Relaxed surfaces of BaHfSe3 (P63/mmc)

Miller indices refer to the conventional cell with roughly a = 7.1 Å, c = 6.4 Å. A slab's termination, or an adsorbate's site, needn't be the most stable one. Unless it was free, the lattice is the bulk crystal's, which may come from another functional.

A (10-10) slab (6 Ba, 6 Hf and 18 Se atoms), relaxed in r2SCAN+rVV10 with the first 14 atoms held:
30
Lattice="6.3218 0 0 0 7.1546 0 0 0 32.4586" pbc="T T F"
Ba 1.58 0 12.099
Se 1.58 3.577 12.167
Se 4.741 0 14.096
Ba 4.741 3.577 14.164
Se 1.58 1.847 15.163
Se 1.58 5.307 15.163
Hf 0 0 16.229
Hf 3.161 0 16.229
Se 4.741 1.847 17.296
Se 4.741 5.307 17.296
Ba 1.58 3.577 18.295
Se 1.58 0 18.363
Se 4.741 3.577 20.292
Ba 4.741 0 20.36
Se 4.741 3.577 7.894
Ba 4.741 0 8.516
Se 1.58 1.682 8.987
Se 1.58 5.473 8.987
Hf 0.019 3.577 9.995
Hf 3.142 3.577 9.995
Se 4.741 1.779 11.176
Se 4.741 5.376 11.176
Se 1.58 1.779 21.282
Se 1.58 5.376 21.282
Hf 3.18 3.577 22.464
Hf 6.303 3.577 22.464
Se 4.741 1.682 23.471
Se 4.741 5.473 23.471
Ba 1.58 0 23.942
Se 1.58 3.577 24.565

A (21-30) slab (10 Ba, 10 Hf and 30 Se atoms), relaxed in r2SCAN+rVV10 with the first 22 atoms held:
50
Lattice="6.3218 0 0 0 18.9292 0 0 0 29.199" pbc="T T F"
Hf 0 1.352 12.258
Hf 3.161 1.352 12.258
Se 4.741 8.811 12.584
Se 4.741 18.186 12.661
Se 1.58 6.716 12.987
Ba 1.58 16.225 13.038
Ba 4.741 12.169 13.819
Se 4.741 2.749 13.87
Se 1.58 10.207 14.196
Se 1.58 0.654 14.273
Hf 0 8.113 14.6
Hf 3.161 8.113 14.6
Se 4.741 15.571 14.926
Se 4.741 6.018 15.003
Se 1.58 13.476 15.329
Ba 1.58 4.056 15.38
Ba 4.741 0 16.161
Se 4.741 9.509 16.212
Se 1.58 16.968 16.538
Se 1.58 7.414 16.615
Hf 0 14.873 16.941
Hf 3.161 14.873 16.941
Se 4.741 14.442 7.939
Se 1.58 12.016 8.403
Se 1.58 15.673 9.524
Ba 4.741 17.334 9.581
Hf 3.163 13.551 9.794
Hf 6.32 13.551 9.794
Se 4.741 2.092 10.253
Se 4.741 11.427 10.338
Se 1.58 18.887 10.647
Ba 1.58 10.045 10.961
Se 4.741 14.806 11.605
Se 1.58 3.506 11.931
Ba 4.741 5.098 11.865
Se 1.58 13.013 11.963
Se 4.741 3.212 17.236
Ba 1.58 11.127 17.335
Se 4.741 12.719 17.268
Se 1.58 1.419 17.594
Ba 4.741 6.18 18.238
Se 4.741 16.267 18.552
Se 1.58 4.798 18.861
Se 1.58 14.133 18.946
Hf 0.002 2.674 19.405
Hf 3.159 2.674 19.405
Ba 1.58 17.82 19.618
Se 4.741 0.552 19.675
Se 4.741 4.209 20.796
Se 1.58 1.783 21.26

A (11-20) slab (6 Ba, 6 Hf and 18 Se atoms), relaxed in r2SCAN+rVV10 with the first 14 atoms held:
30
Lattice="6.3218 0 0 0 12.392 0 0 0 26.6495" pbc="T T F"
Se 1.58 5.129 11.477
Se 4.741 7.263 11.477
Se 4.741 1.067 11.595
Se 1.58 11.325 11.595
Ba 1.58 2.065 13.325
Se 4.741 4.063 13.325
Hf 0 6.196 13.325
Hf 3.161 6.196 13.325
Se 1.58 8.329 13.325
Ba 4.741 10.327 13.325
Se 4.741 1.067 15.055
Se 1.58 11.325 15.055
Se 1.58 5.129 15.172
Se 4.741 7.263 15.172
Se 4.741 1.203 7.936
Se 1.58 11.189 7.936
Hf 0 0 9.62
Hf 3.161 0 9.62
Se 1.58 2.149 9.789
Se 4.741 10.243 9.789
Ba 4.741 3.723 10.068
Ba 1.58 8.669 10.068
Ba 4.741 3.723 16.582
Ba 1.58 8.669 16.582
Se 1.58 2.149 16.86
Se 4.741 10.243 16.86
Hf 0 0 17.03
Hf 3.161 0 17.03
Se 4.741 1.203 18.713
Se 1.58 11.189 18.713
